Relaxed point defects in MgCoP4O12 (C2/c)

Each is one defect in a periodic cell, named by the atoms that it adds and removes. Nearby atoms may have rearranged, and its site needn't be the most stable one. Unless it was free, the lattice is the bulk crystal's, which may come from another functional.

One O vacancy (Co6Mg6O71P24), relaxed in r2SCAN+U:
107
Lattice="4.8073 0 -8.7953 -2.1528 0 -17.5183 -8.0364 12.4 -17.4822" pbc="T T T"
Co -4.863 10.397 -39.37
O -5.098 11.776 -37.795
O -5.669 9.439 -35.581
P -4.515 10.242 -34.831
O -2.934 7.089 -34.457
O -5.133 11.425 -34.218
O -4.111 9.199 -33.684
P -2.924 8.202 -33.308
P -8.784 12.316 -33.3
O -0.999 5.031 -31.955
O -3.234 7.626 -31.99
O -9.045 11.76 -31.966
O -6.894 9.152 -31.925
O -5.907 11.408 -31.501
P -6.496 10.247 -30.826
Co -3.77 6.213 -30.641
O -5.321 9.491 -30.054
O -1.778 6.292 -29.908
O -7.656 10.435 -29.879
O -4.026 7.623 -29.09
P -5.325 8.365 -28.919
Mg -2.024 7.854 -28.473
Mg -7.916 11.969 -28.433
O -5.913 11.762 -27.788
O -5.624 8.928 -27.593
O -3.415 11.502 -27.578
O -2.436 9.246 -27.112
O -2.286 6.302 -27.001
O -8.15 10.416 -26.969
O 1.301 1.217 -26.879
O -4.617 5.338 -26.831
P -3.019 10.421 -26.462
Co -6.167 10.341 -26.233
P -3.451 6.121 -26.059
O -4.176 10.257 -25.508
O -4.05 7.281 -25.394
O -3.052 5.029 -24.953
O -0.843 7.626 -24.922
O -6.716 11.738 -24.872
O -0.549 4.787 -24.724
O -6.421 8.921 -24.68
P -1.856 4.066 -24.536
Mg -4.434 8.719 -24.03
P -1.143 8.193 -23.597
P -7.004 12.336 -23.557
O -2.438 8.937 -23.419
O 0.054 0.947 -23.252
O -2.168 3.521 -23.206
O 1.064 3.164 -22.748
O -4.817 7.284 -22.699
O -4.675 10.288 -22.569
O -1.141 7.06 -22.466
O -6.994 11.26 -22.383
P 0.494 1.976 -22.094
P -5.411 6.115 -22.045
Co -2.672 2.065 -21.881
P 0.037 6.307 -21.7
P -5.831 10.474 -21.604
O 1.634 1.182 -21.359
O -4.246 5.345 -21.274
O -0.687 2.165 -21.159
O -0.54 5.138 -21.029
O -6.443 9.274 -21.014
O -3.209 8.916 -20.531
O -5.44 11.502 -20.459
O -2.94 3.484 -20.31
P -4.248 4.213 -20.146
P 1.64 0.158 -20.029
Mg -0.94 3.707 -19.715
P -3.524 8.335 -19.218
O 1.089 3.435 -19.073
O -4.834 7.612 -19.048
O -4.569 4.767 -18.821
O -2.339 7.338 -18.839
O -1.314 5.114 -18.336
O -1.153 2.128 -18.241
P -1.93 6.286 -17.702
Co 0.8 2.116 -17.505
Co -5.098 6.211 -17.482
P -2.339 1.969 -17.307
O 2.757 1.95 -16.871
O -6.645 11.192 -16.916
O -3.101 6.104 -16.765
O -2.912 3.151 -16.66
O -1.954 0.886 -16.192
O 0.265 3.507 -16.161
O 0.551 0.655 -16.037
Mg 2.547 0.42 -15.348
Mg -3.35 4.561 -15.301
P -0.045 4.063 -14.833
O -1.349 4.794 -14.671
O 2.287 1.982 -13.903
O -3.606 6.124 -13.849
O -0.048 2.929 -13.71
P 1.126 2.155 -12.952
O 0.541 0.983 -12.298
O 3.731 0.644 -11.817
O 1.526 3.234 -11.836
O -2.159 4.785 -11.776
O -4.374 7.399 -11.8
P 3.43 0.083 -10.491
P -2.435 4.217 -10.449
O -1.213 3.272 -10.056
O -0.23 1.008 -9.611
P -0.838 2.168 -8.958
O 0.292 2.914 -8.131
O -0.284 0.662 -5.929
